Relaxed surfaces of Y3LaSb4 (Cmmm)

Miller indices refer to the conventional cell with roughly a = 8.9 Å, b = 12.5 Å, c = 4.4 Å. A slab's termination, or an adsorbate's site, needn't be the most stable one. Unless it was free, the lattice is the bulk crystal's, which may come from another functional.

A (201) slab (4 La, 16 Sb and 12 Y atoms), relaxed in r2SCAN+rVV10:
32
Lattice="8.8713 0 0 0.0021 8.8713 0 0 0 25.1631" pbc="T T F"
Sb 6.611 6.609 7.688
Sb 2.265 2.265 7.802
Sb 6.614 2.264 7.826
Sb 2.266 6.613 7.826
La 0.006 0.006 7.865
Y 4.435 4.434 8.007
Y 4.433 0.01 8.052
Y 0.011 4.433 8.052
Sb 0.044 0.044 11.049
Y 2.219 2.219 10.985
Y 6.658 2.219 10.974
Sb 4.399 4.398 11.017
Y 2.22 6.658 10.974
La 6.66 6.659 10.963
Sb 4.397 0.043 11.071
Sb 0.044 4.397 11.071
Sb 2.177 2.177 14.114
Sb 6.695 2.177 14.092
Sb 2.178 6.695 14.092
Sb 6.695 6.694 14.147
Y 0.002 0.002 14.178
Y 4.434 0.002 14.189
Y 0.003 4.434 14.189
La 4.434 4.433 14.2
Y 6.659 2.211 17.111
Y 2.212 6.659 17.111
Y 6.659 6.657 17.156
La 2.215 2.214 17.298
Sb 8.829 4.478 17.337
Sb 4.48 8.828 17.337
Sb 8.829 8.827 17.361
Sb 4.484 4.483 17.475

A (010) slab (2 La, 8 Sb and 6 Y atoms), relaxed in r2SCAN+rVV10 with the first 8 atoms held:
16
Lattice="4.4386 0 0 0 8.8674 0 0 0 25.1045" pbc="T T F"
La 0 0 11.012
Sb 2.219 2.296 11.012
Y 0 4.434 11.012
Sb 2.219 6.571 11.012
Y 2.219 2.217 14.148
Sb 0 4.434 14.092
Y 2.219 6.651 14.148
Sb 0 0 14.205
Sb 0 0 7.729
Sb 0 4.434 7.819
Y 2.219 2.225 7.995
Y 2.219 6.643 7.995
Y 0 0 17.174
La 0 4.434 17.245
Sb 2.219 2.132 17.335
Sb 2.219 6.736 17.335

A (221) slab (4 La, 16 Sb and 12 Y atoms), relaxed in r2SCAN+rVV10 with the first 16 atoms held:
32
Lattice="7.681 0 0 2.5626 11.4559 0 0 0 25.5349" pbc="T T F"
Sb 7.729 6.893 10.626
Sb 2.515 1.124 10.676
Y 1.281 4.008 10.651
Y 6.403 9.736 10.651
Sb 3.796 8.633 12.003
Y 0 0 12.053
Sb 6.447 2.823 12.104
La 5.122 5.728 12.053
Sb 7.729 10.332 13.431
Y 3.841 1.72 13.456
Sb 2.515 4.563 13.481
Y 8.962 7.448 13.456
Sb 1.234 0.617 14.809
Y 7.681 3.44 14.859
Sb 6.447 6.262 14.909
La 5.122 9.167 14.859
Sb 7.748 3.451 7.806
Sb 5.107 9.166 7.826
Y 1.112 0.474 8.135
Y 6.249 6.253 8.107
Sb 3.73 5.181 9.137
Sb 8.915 10.791 9.238
La 5.184 2.316 9.26
Y 2.676 8.075 9.32
Y 3.73 5.112 16.128
Y 8.87 10.839 16.111
Sb 5.179 2.32 16.251
Sb 2.581 8.028 16.271
Y 7.852 6.948 17.456
La 2.679 1.21 17.574
Sb 1.316 4.11 17.688
Sb 6.574 9.732 17.763
